Relaxed structures: amorphous Al0.6B0.4O0.91N0.39 on GaN

The learned potential PET-MAD made the insulator by melting and quenching. DFT then relaxed each cell, the stacks only partly.

A periodic stack with two interfaces, and hydrogen caps where the channel is cut (Al36B24Ga120H18N146O60), relaxed in r2SCAN:
404
Lattice="9.5674 5.5237 0 -9.5674 5.5237 0 0 0 48.1437" pbc="T T T"
Ga 4.766 2.807 0.024
Ga -6.396 5.503 0.024
Ga -3.227 5.492 0.027
Ga 3.094 5.499 0.02
Ga 4.738 8.224 0.033
Ga -1.617 8.297 0.005
Ga -1.587 2.764 0.288
N 7.943 4.637 0.536
N 3.161 1.853 0.55
N 4.773 4.646 0.603
N -3.213 7.362 0.63
N 3.105 7.36 0.63
N -0.036 1.806 0.724
N -3.212 1.874 0.684
N -7.964 4.61 0.702
N -4.796 4.561 0.655
N -1.632 4.613 0.658
N 1.529 4.563 0.691
N -0.032 7.425 0.671
Ga 7.969 4.612 2.54
Ga 0.012 1.83 2.642
Ga 3.18 1.846 2.557
Ga -4.785 4.595 2.598
Ga -1.595 4.618 2.623
Ga 1.585 4.594 2.592
Ga 4.783 4.614 2.57
Ga -3.188 7.368 2.592
Ga 0.002 7.377 2.597
Ga 3.166 7.364 2.583
Ga 6.365 7.362 2.632
Ga 1.596 10.122 2.612
N 0 0 3.237
N -4.784 2.762 3.237
N -1.595 2.762 3.237
N 1.595 2.762 3.237
N 4.784 2.762 3.237
N -6.378 5.524 3.237
N -3.189 5.524 3.237
N 0 5.524 3.237
N 3.189 5.524 3.237
N 6.378 5.524 3.237
N -1.595 8.286 3.237
N 1.595 8.286 3.237
Ga 0 0 5.194
Ga -4.784 2.762 5.194
Ga -1.595 2.762 5.194
Ga 1.595 2.762 5.194
Ga 4.784 2.762 5.194
Ga -6.378 5.524 5.194
Ga -3.189 5.524 5.194
Ga 0 5.524 5.194
Ga 3.189 5.524 5.194
Ga 6.378 5.524 5.194
Ga -1.595 8.286 5.194
Ga 1.595 8.286 5.194
N -3.189 1.841 5.835
N 0 1.841 5.835
N 3.189 1.841 5.835
N -7.973 4.603 5.835
N -4.784 4.603 5.835
N -1.595 4.603 5.835
N 1.595 4.603 5.835
N 4.784 4.603 5.835
N 7.973 4.603 5.835
N -3.189 7.365 5.835
N 0 7.365 5.835
N 3.189 7.365 5.835
Ga -3.189 1.841 7.791
Ga 0 1.841 7.791
Ga 3.189 1.841 7.791
Ga -7.973 4.603 7.791
Ga -4.784 4.603 7.791
Ga -1.595 4.603 7.791
Ga 1.595 4.603 7.791
Ga 4.784 4.603 7.791
Ga 7.973 4.603 7.791
Ga -3.189 7.365 7.791
Ga 0 7.365 7.791
Ga 3.189 7.365 7.791
N 0 0 8.432
N -4.784 2.762 8.432
N -1.595 2.762 8.432
N 1.595 2.762 8.432
N 4.784 2.762 8.432
N -6.378 5.524 8.432
N -3.189 5.524 8.432
N 0 5.524 8.432
N 3.189 5.524 8.432
N 6.378 5.524 8.432
N -1.595 8.286 8.432
N 1.595 8.286 8.432
Ga 0 0 10.389
Ga -4.784 2.762 10.389
Ga -1.595 2.762 10.389
Ga 1.595 2.762 10.389
Ga 4.784 2.762 10.389
Ga -6.378 5.524 10.389
Ga -3.189 5.524 10.389
Ga 0 5.524 10.389
Ga 3.189 5.524 10.389
Ga 6.378 5.524 10.389
Ga -1.595 8.286 10.389
Ga 1.595 8.286 10.389
N -3.189 1.841 11.029
N 0 1.841 11.029
N 3.189 1.841 11.029
N -7.973 4.603 11.029
N -4.784 4.603 11.029
N -1.595 4.603 11.029
N 1.595 4.603 11.029
N 4.784 4.603 11.029
N 7.973 4.603 11.029
N -3.189 7.365 11.029
N 0 7.365 11.029
N 3.189 7.365 11.029
H -3.189 1.841 12.049
H 0 1.841 12.049
H 3.189 1.841 12.049
H -7.973 4.603 12.049
H -1.595 4.603 12.049
H 4.784 4.603 12.049
H -3.189 7.365 12.049
H 0 7.365 12.049
H 3.189 7.365 12.049
H -3.189 1.841 16.009
H 0 1.841 16.009
H 3.189 1.841 16.009
H -7.973 4.603 16.009
H -1.595 4.603 16.009
H 4.784 4.603 16.009
H -3.189 7.365 16.009
H 0 7.365 16.009
H 3.189 7.365 16.009
N -3.189 1.841 17.029
N 0 1.841 17.029
N 3.189 1.841 17.029
N -7.973 4.603 17.029
N -4.784 4.603 17.029
N -1.595 4.603 17.029
N 1.595 4.603 17.029
N 4.784 4.603 17.029
N 7.973 4.603 17.029
N -3.189 7.365 17.029
N 0 7.365 17.029
N 3.189 7.365 17.029
Ga 0 0 17.669
Ga -4.784 2.762 17.669
Ga -1.595 2.762 17.669
Ga 1.595 2.762 17.669
Ga 4.784 2.762 17.669
Ga -6.378 5.524 17.669
Ga -3.189 5.524 17.669
Ga 0 5.524 17.669
Ga 3.189 5.524 17.669
Ga 6.378 5.524 17.669
Ga -1.595 8.286 17.669
Ga 1.595 8.286 17.669
N 0 0 19.626
N -4.784 2.762 19.626
N -1.595 2.762 19.626
N 1.595 2.762 19.626
N 4.784 2.762 19.626
N -6.378 5.524 19.626
N -3.189 5.524 19.626
N 0 5.524 19.626
N 3.189 5.524 19.626
N 6.378 5.524 19.626
N -1.595 8.286 19.626
N 1.595 8.286 19.626
Ga -3.189 1.841 20.266
Ga 0 1.841 20.266
Ga 3.189 1.841 20.266
Ga -7.973 4.603 20.266
Ga -4.784 4.603 20.266
Ga -1.595 4.603 20.266
Ga 1.595 4.603 20.266
Ga 4.784 4.603 20.266
Ga 7.973 4.603 20.266
Ga -3.189 7.365 20.266
Ga 0 7.365 20.266
Ga 3.189 7.365 20.266
N -3.189 1.841 22.223
N 0 1.841 22.223
N 3.189 1.841 22.223
N -7.973 4.603 22.223
N -4.784 4.603 22.223
N -1.595 4.603 22.223
N 1.595 4.603 22.223
N 4.784 4.603 22.223
N 7.973 4.603 22.223
N -3.189 7.365 22.223
N 0 7.365 22.223
N 3.189 7.365 22.223
Ga 0 0 22.863
Ga -4.784 2.762 22.863
Ga -1.595 2.762 22.863
Ga 1.595 2.762 22.863
Ga 4.784 2.762 22.863
Ga -6.378 5.524 22.863
Ga -3.189 5.524 22.863
Ga 0 5.524 22.863
Ga 3.189 5.524 22.863
Ga 6.378 5.524 22.863
Ga -1.595 8.286 22.863
Ga 1.595 8.286 22.863
N 0 0 24.82
N -4.784 2.762 24.82
N -1.595 2.762 24.82
N 1.595 2.762 24.82
N 4.784 2.762 24.82
N -6.378 5.524 24.82
N -3.189 5.524 24.82
N 0 5.524 24.82
N 3.189 5.524 24.82
N 6.378 5.524 24.82
N -1.595 8.286 24.82
N 1.595 8.286 24.82
Ga 0.008 1.858 25.444
Ga -7.961 4.609 25.431
Ga -4.757 4.588 25.398
Ga 3.202 7.358 25.44
Ga -3.188 1.841 25.465
Ga 3.199 1.86 25.468
Ga -1.606 4.617 25.486
Ga 1.602 4.587 25.512
Ga 4.787 4.602 25.508
Ga 7.959 4.597 25.458
Ga -3.185 7.361 25.534
Ga -0.018 7.357 25.452
N -4.687 4.511 27.266
N -3.153 1.855 27.408
N 0.03 1.87 27.388
N -7.913 4.628 27.402
N -1.598 4.643 27.435
N 7.981 4.607 27.393
N -0.003 7.331 27.391
N 3.21 7.341 27.368
N -6.323 7.378 27.402
N 1.624 4.52 27.543
N 4.801 4.635 27.466
N -3.141 7.373 27.506
Ga -9.547 5.53 27.902
Ga -6.232 5.497 27.889
Ga 1.621 8.28 27.887
Ga -4.775 2.758 28.015
Ga -1.575 2.812 27.983
Ga 0.007 5.491 28.052
Ga 3.2 5.527 28.106
Ga 6.403 5.567 28.107
Ga -1.53 8.31 28.131
Ga 1.651 2.602 28.153
Ga 4.822 2.785 28.222
Ga -3.273 5.54 28.213
O -5.188 5.685 29.384
O -0.158 0.268 29.721
O 1.344 8.128 29.668
O -1.41 2.839 29.874
O 4.7 8.305 29.896
O -2.861 5.137 30.034
O 0.091 5.39 29.996
O 3.078 5.977 29.968
O -1.4 8.764 29.994
O 1.914 1.589 30.079
N 4.897 2.844 30.098
N 6.387 5.742 30.053
Al -1.561 1.157 30.521
Al 6.434 3.795 30.588
Al 1.443 6.552 30.57
Al -5.762 6.905 30.59
B 0.855 0.763 30.719
Al -1.357 4.479 30.7
Al 4.723 6.617 30.662
Al -4.499 4.441 30.798
Al 0.311 8.898 30.903
N -8.336 4.998 31.622
N -0.235 1.305 31.831
N -5.749 5.472 31.76
O -3.481 3.439 31.91
N 0.771 7.466 31.988
O -2.779 9.349 32.248
O 4.481 6.222 32.294
B -6.913 5.071 32.466
B -9.384 5.573 32.524
O -1.325 4.272 32.558
B -2.467 3.338 32.741
B 5.875 3.508 33.177
O -3.937 7.706 33.487
B 4.73 5.838 33.571
Al -0.634 1.628 33.728
O -2.22 2.376 33.659
Al 0.771 7.342 33.694
N -0.238 10.9 33.833
N -6.952 4.906 33.879
N 5.185 4.515 33.954
Al -0.663 4.339 34.384
B -5.583 5.199 34.396
O -4.663 4.231 34.467
O 0.148 5.938 34.526
O 4.475 6.714 34.602
O 0.315 2.841 34.669
B -4.39 7.445 34.77
Al 1.087 10.283 34.891
O -5.282 6.454 34.962
O 0.667 8.346 35.161
B 5.433 4.263 35.359
O -1.971 4.366 35.535
Al -3.671 3.727 35.766
B 5.237 6.584 35.772
N -3.879 8.416 35.794
Al -0.173 6.972 36.042
O 5.557 5.309 36.211
O -1.949 7.004 36.213
Al 1.223 2.383 36.326
N -8.465 5.996 36.347
O 5.733 7.657 36.372
B -2.618 8.253 36.475
O 2.788 2.965 36.733
O -3.811 4.82 37.146
Al -2.086 5.388 37.057
O -0.144 5.62 37.136
O -1.902 9.123 37.183
B -8.652 5.145 37.343
O 0.254 3.313 37.453
O 3.58 5.572 37.914
Al 3.586 3.75 38.01
B 0.318 4.541 37.981
O 0.731 9.64 38.054
Al -0.948 9.231 38.682
Al -3.832 4.691 38.92
O -2.146 5.3 38.852
O 4.888 2.941 39.022
B 3.141 5.704 39.168
N 0.531 4.936 39.33
O -0.841 7.693 39.416
O -4.042 3.159 39.59
O 8.284 5.106 39.582
O -4.657 6.066 39.64
N 2.908 4.312 39.782
Al -0.884 6.049 39.859
B -4.598 7.37 39.852
N 3.11 6.917 39.999
B 1.534 4.555 40.22
Al 4.964 7.291 40.35
N 5.652 5.536 40.73
Al 4.527 4.084 40.77
B 2.22 7.335 40.916
Al 7.454 5.178 41.034
O -4.526 7.827 41.226
O 1.366 4.728 41.58
N -1.09 5.758 41.726
N 1.367 7.611 41.896
O 4.942 7.688 42.148
B -2.265 5.373 42.168
O -1.098 9.673 42.188
O 0.818 0.528 42.259
O -6.358 5.7 42.301
B -7.478 6.506 42.324
Al -4.801 6.464 42.426
O 2.364 2.315 42.457
O 4.061 4.679 42.512
N -3.505 5.053 42.594
Al 5.398 6.007 42.61
Al 0.57 6.01 42.683
O 7.256 6.15 42.656
Al 2.425 3.951 42.785
Al 0.16 8.668 42.785
Al -4.098 3.413 43.225
Al 8.958 5.721 43.191
O -0.259 7.29 43.856
N 1.661 5.12 44.016
O 0.342 9.914 44.236
O -5.408 4.017 44.298
N -4.45 7.041 44.304
O 4.781 6.262 44.45
N -0.645 1.569 44.579
B -1.866 2.103 44.579
N -3.131 2.547 44.665
O 3.575 3.456 44.663
Al 3.391 5.23 44.755
B 4.499 2.617 45.034
Al -4.809 5.422 45.205
B 5.57 7.03 45.456
Al -3.024 7.255 45.628
Al -0.003 7.337 45.573
B 0.698 10.014 45.562
B 0.285 1.55 45.719
Al 1.077 4.52 45.656
Al 3.184 8.948 45.65
N 1.345 8.687 46.106
O -1.591 8.065 46.229
N 0.852 2.754 46.27
O -3.377 5.643 46.294
N -9.043 5.704 46.303
N -0.075 5.72 46.325
O 6.298 6.17 46.312
O 4.452 7.871 46.338
O -4.383 8.288 46.307
O -6.113 5.086 46.373
O 2.762 5.203 46.405
Ga 1.494 2.751 48.048
Ga 6.347 5.601 48.028
Ga -9.517 5.539 48.115
Ga -0.029 5.564 48.133
Ga 1.527 8.343 48.106

A periodic stack with two interfaces, and hydrogen caps where the channel is cut (Al36B24Ga120H18N146O60), relaxed in r2SCAN:
404
Lattice="9.5674 5.5237 0 -9.5674 5.5237 0 0 0 46.0798" pbc="T T T"
Ga 4.779 2.789 0.041
Ga -6.462 5.508 0.015
Ga 1.54 2.873 0.071
Ga -3.201 5.53 0.058
Ga 0.11 5.618 0.1
Ga 3.233 5.598 0.085
Ga -1.623 8.273 0.08
Ga 1.54 8.399 0.128
N -3.18 1.858 0.491
N 3.149 1.87 0.565
N -4.812 4.605 0.601
N 7.957 4.615 0.593
N -1.552 4.696 0.641
N 3.185 7.5 0.614
N -0.036 1.915 0.67
N 4.827 4.608 0.701
N -8.086 4.72 0.698
N -3.22 7.362 0.681
N -0.015 7.444 0.742
N 1.653 4.675 0.762
Ga 6.374 7.362 2.525
Ga -0.006 1.846 2.608
Ga 3.184 1.847 2.571
Ga -7.993 4.624 2.62
Ga -4.79 4.592 2.573
Ga -1.586 4.613 2.599
Ga 4.796 4.603 2.611
Ga 7.971 4.609 2.574
Ga -3.194 7.364 2.619
Ga -0.003 7.374 2.649
Ga 3.195 7.388 2.582
Ga 1.605 4.613 2.652
N 0 0 3.237
N -4.784 2.762 3.237
N -1.595 2.762 3.237
N 1.595 2.762 3.237
N 4.784 2.762 3.237
N -6.378 5.524 3.237
N -3.189 5.524 3.237
N 0 5.524 3.237
N 3.189 5.524 3.237
N 6.378 5.524 3.237
N -1.595 8.286 3.237
N 1.595 8.286 3.237
Ga 0 0 5.194
Ga -4.784 2.762 5.194
Ga -1.595 2.762 5.194
Ga 1.595 2.762 5.194
Ga 4.784 2.762 5.194
Ga -6.378 5.524 5.194
Ga -3.189 5.524 5.194
Ga 0 5.524 5.194
Ga 3.189 5.524 5.194
Ga 6.378 5.524 5.194
Ga -1.595 8.286 5.194
Ga 1.595 8.286 5.194
N -3.189 1.841 5.835
N 0 1.841 5.835
N 3.189 1.841 5.835
N -7.973 4.603 5.835
N -4.784 4.603 5.835
N -1.595 4.603 5.835
N 1.595 4.603 5.835
N 4.784 4.603 5.835
N 7.973 4.603 5.835
N -3.189 7.365 5.835
N 0 7.365 5.835
N 3.189 7.365 5.835
Ga -3.189 1.841 7.792
Ga 0 1.841 7.792
Ga 3.189 1.841 7.792
Ga -7.973 4.603 7.792
Ga -4.784 4.603 7.792
Ga -1.595 4.603 7.792
Ga 1.595 4.603 7.792
Ga 4.784 4.603 7.792
Ga 7.973 4.603 7.792
Ga -3.189 7.365 7.792
Ga 0 7.365 7.792
Ga 3.189 7.365 7.792
N 0 0 8.432
N -4.784 2.762 8.432
N -1.595 2.762 8.432
N 1.595 2.762 8.432
N 4.784 2.762 8.432
N -6.378 5.524 8.432
N -3.189 5.524 8.432
N 0 5.524 8.432
N 3.189 5.524 8.432
N 6.378 5.524 8.432
N -1.595 8.286 8.432
N 1.595 8.286 8.432
Ga 0 0 10.389
Ga -4.784 2.762 10.389
Ga -1.595 2.762 10.389
Ga 1.595 2.762 10.389
Ga 4.784 2.762 10.389
Ga -6.378 5.524 10.389
Ga -3.189 5.524 10.389
Ga 0 5.524 10.389
Ga 3.189 5.524 10.389
Ga 6.378 5.524 10.389
Ga -1.595 8.286 10.389
Ga 1.595 8.286 10.389
N -3.189 1.841 11.029
N 0 1.841 11.029
N 3.189 1.841 11.029
N -7.973 4.603 11.029
N -4.784 4.603 11.029
N -1.595 4.603 11.029
N 1.595 4.603 11.029
N 4.784 4.603 11.029
N 7.973 4.603 11.029
N -3.189 7.365 11.029
N 0 7.365 11.029
N 3.189 7.365 11.029
H -3.189 1.841 12.049
H 0 1.841 12.049
H 3.189 1.841 12.049
H -7.973 4.603 12.049
H -1.595 4.603 12.049
H 4.784 4.603 12.049
H -3.189 7.365 12.049
H 0 7.365 12.049
H 3.189 7.365 12.049
H -3.189 1.841 16.009
H 0 1.841 16.009
H 3.189 1.841 16.009
H -7.973 4.603 16.009
H -1.595 4.603 16.009
H 4.784 4.603 16.009
H -3.189 7.365 16.009
H 0 7.365 16.009
H 3.189 7.365 16.009
N -3.189 1.841 17.029
N 0 1.841 17.029
N 3.189 1.841 17.029
N -7.973 4.603 17.029
N -4.784 4.603 17.029
N -1.595 4.603 17.029
N 1.595 4.603 17.029
N 4.784 4.603 17.029
N 7.973 4.603 17.029
N -3.189 7.365 17.029
N 0 7.365 17.029
N 3.189 7.365 17.029
Ga 0 0 17.669
Ga -4.784 2.762 17.669
Ga -1.595 2.762 17.669
Ga 1.595 2.762 17.669
Ga 4.784 2.762 17.669
Ga -6.378 5.524 17.669
Ga -3.189 5.524 17.669
Ga 0 5.524 17.669
Ga 3.189 5.524 17.669
Ga 6.378 5.524 17.669
Ga -1.595 8.286 17.669
Ga 1.595 8.286 17.669
N 0 0 19.626
N -4.784 2.762 19.626
N -1.595 2.762 19.626
N 1.595 2.762 19.626
N 4.784 2.762 19.626
N -6.378 5.524 19.626
N -3.189 5.524 19.626
N 0 5.524 19.626
N 3.189 5.524 19.626
N 6.378 5.524 19.626
N -1.595 8.286 19.626
N 1.595 8.286 19.626
Ga -3.189 1.841 20.266
Ga 0 1.841 20.266
Ga 3.189 1.841 20.266
Ga -7.973 4.603 20.266
Ga -4.784 4.603 20.266
Ga -1.595 4.603 20.266
Ga 1.595 4.603 20.266
Ga 4.784 4.603 20.266
Ga 7.973 4.603 20.266
Ga -3.189 7.365 20.266
Ga 0 7.365 20.266
Ga 3.189 7.365 20.266
N -3.189 1.841 22.223
N 0 1.841 22.223
N 3.189 1.841 22.223
N -7.973 4.603 22.223
N -4.784 4.603 22.223
N -1.595 4.603 22.223
N 1.595 4.603 22.223
N 4.784 4.603 22.223
N 7.973 4.603 22.223
N -3.189 7.365 22.223
N 0 7.365 22.223
N 3.189 7.365 22.223
Ga 0 0 22.863
Ga -4.784 2.762 22.863
Ga -1.595 2.762 22.863
Ga 1.595 2.762 22.863
Ga 4.784 2.762 22.863
Ga -6.378 5.524 22.863
Ga -3.189 5.524 22.863
Ga 0 5.524 22.863
Ga 3.189 5.524 22.863
Ga 6.378 5.524 22.863
Ga -1.595 8.286 22.863
Ga 1.595 8.286 22.863
N 0 0 24.82
N -4.784 2.762 24.82
N -1.595 2.762 24.82
N 1.595 2.762 24.82
N 4.784 2.762 24.82
N -6.378 5.524 24.82
N -3.189 5.524 24.82
N 0 5.524 24.82
N 3.189 5.524 24.82
N 6.378 5.524 24.82
N -1.595 8.286 24.82
N 1.595 8.286 24.82
Ga -7.963 4.615 25.435
Ga 1.573 4.6 25.432
Ga -0.008 7.352 25.444
Ga 3.194 7.37 25.43
Ga -3.179 1.84 25.461
Ga 0 1.848 25.516
Ga -4.779 4.599 25.471
Ga -1.609 4.593 25.488
Ga 4.787 4.593 25.46
Ga -6.365 7.35 25.491
Ga -3.18 7.348 25.499
Ga -1.587 10.117 25.466
N -7.947 4.592 27.34
N -4.764 4.527 27.387
N -1.626 4.554 27.406
N 1.534 4.591 27.351
N 4.768 4.568 27.43
N -6.313 7.292 27.446
N 0.005 7.307 27.396
N 3.179 7.345 27.381
N 6.401 7.297 27.379
N -1.57 10.064 27.411
N 0.043 1.843 27.505
N -3.142 7.302 27.469
Ga 3.134 5.486 27.902
Ga 1.585 8.289 27.87
Ga 1.681 2.766 28.044
Ga -0.061 5.46 28.05
Ga 6.402 5.476 27.992
Ga 4.824 8.228 28.007
Ga -6.347 5.423 28.116
Ga -9.535 5.51 28.067
Ga -4.736 8.244 28.094
Ga -1.544 8.221 28.068
Ga -1.616 2.737 28.198
Ga -3.212 5.423 28.156
O 2.493 3.28 29.622
O 2.793 5.653 29.777
O 4.667 7.694 29.801
O 1.412 8.206 29.83
N 0.284 10.493 29.828
O -6.199 5.085 29.873
O -0.463 5.44 29.884
O 6.59 5.446 29.873
O -4.111 8.444 29.87
N -1.977 2.764 29.999
O -3.389 5.263 29.97
B 0.239 9.084 30.057
N -1.078 8.394 30.188
B 2.849 4.355 30.35
Al 3.008 7.376 30.418
Al 6.327 7.146 30.568
Al -2.698 9.374 30.62
Al -1.503 4.252 30.905
B -8.667 5.675 30.9
Al -4.853 5.204 30.954
O 0.959 1.49 31.056
Al -0.674 6.747 31.072
Al 4.62 2.819 31.435
O 3.433 4.114 31.555
O 1.221 10.287 31.921
O -5.28 6.698 31.953
N -1.97 5.836 32.059
O 6.098 3.544 32.203
O -0.253 3.743 32.188
O 0.685 6.466 32.238
O 6.122 6.851 32.227
N 3.087 7.177 32.153
O -4.803 4.046 32.334
Al 0.959 2.445 32.513
B 1.983 6.712 32.834
Al 4.65 6.794 33.045
B -8.419 5.096 33.243
B -1.814 5.639 33.348
Al 0.454 5.013 33.433
B -5.111 3.885 33.618
N -7.887 6.452 33.643
Al -5.942 6.634 33.613
O 1.636 3.676 33.661
Al 5.666 3.831 33.924
O 4.626 5.3 34.034
O 0.594 9.714 34.062
N 2.008 6.185 34.199
N 4.192 2.707 34.345
O 4.343 8.159 34.296
Al 3.049 4.456 34.429
O -5.354 5.02 34.428
N -1.158 5.297 34.471
O -2.65 9.191 35.047
Al 2.843 7.429 35.277
Al 1.416 1.148 35.446
Al 0.546 9.461 35.785
B -1.039 5.687 35.859
O 2.378 9.061 35.857
O 0.628 2.541 36.085
Al 3.972 2.493 36.2
Al -5.901 4.769 36.198
O -6.525 6.438 36.192
N 2.952 4.184 36.376
O -9.153 5.571 36.356
Al -2.45 8.165 36.379
N 0.222 5.76 36.55
O -0.535 8.298 36.532
N -1.997 6.389 36.735
Al 0.99 4.129 36.835
O 3.303 6.593 36.807
B 3.661 5.234 37.103
B -0.499 6.889 37.251
N -4.117 7.833 37.341
Al -0.252 1.484 37.393
O -4.512 4.655 37.373
O 7.703 6.512 37.519
O -0.282 3.5 38.031
Al -3.404 6.104 38.02
B -3.807 3.628 38.191
N 4.642 5.083 38.168
Al 6.233 6.248 38.28
O 2.411 8.676 38.349
Al 3.585 7.414 38.433
N 5.325 7.857 38.364
O 2.891 2.545 38.524
O -0.28 7.183 38.624
O 0.861 1.228 38.714
Al 4.555 3.221 38.676
B -1.169 3.908 38.946
N -2.637 4.262 38.855
B 1.884 1.922 39.186
O -1.495 9.179 39.178
B -0.364 8.371 39.253
B 1.966 9.359 39.419
O -3.776 6.499 39.742
O -6.896 4.873 39.9
O 6.542 5.366 39.914
O 3.285 6.651 40.025
N 0.769 8.797 40.118
B 7.642 4.502 40.213
O 4.445 3.604 40.421
N -1.001 4.019 40.375
B -2.412 4.271 40.386
Al 4.647 5.411 40.355
O 0.937 5.451 40.475
O 1.955 1.954 40.625
Al 1.592 7.002 40.892
B -3.487 6.15 41.035
B 0.077 4.637 41.136
Al -7.442 5.766 41.241
Al 3.364 2.679 41.459
N -3.234 4.717 41.472
B 0.142 9.231 41.521
N -1.252 9.956 41.468
O -3.27 7.166 41.933
O 0.051 7.805 42.017
O 4.974 5.738 42.119
N -5.971 6.527 42.233
N 1.17 10.118 42.311
O -2.158 1.589 42.516
N 0.309 4.461 42.538
O 2.414 6.848 42.493
O 3.14 3.858 42.682
Al 7.551 5.374 42.814
Al 4.069 6.928 43.143
Al -3.136 3.993 43.194
Al 1.954 5.125 43.348
B -6.277 5.92 43.327
Al 4.686 4.423 43.493
B -1.418 1.844 43.598
B -0.047 3.705 43.645
Al -3.18 7.191 43.618
B 1.607 9.881 43.61
Al 0.04 7.505 43.684
O -4.527 2.816 43.908
N -1.436 3.223 44.098
O 6.389 4.954 44.127
O -0.832 0.694 44.206
N -6.859 5.14 44.269
O -3.321 5.499 44.256
O -1.618 7.766 44.333
O -4.476 8.262 44.264
N 3.592 5.626 44.388
O 1.033 8.848 44.413
O 1.058 3.43 44.461
O 0.732 6.129 44.51
Ga -4.778 2.795 45.899
Ga -0.113 0.133 46.043
Ga -1.567 2.882 46.044
Ga 6.364 5.478 45.954
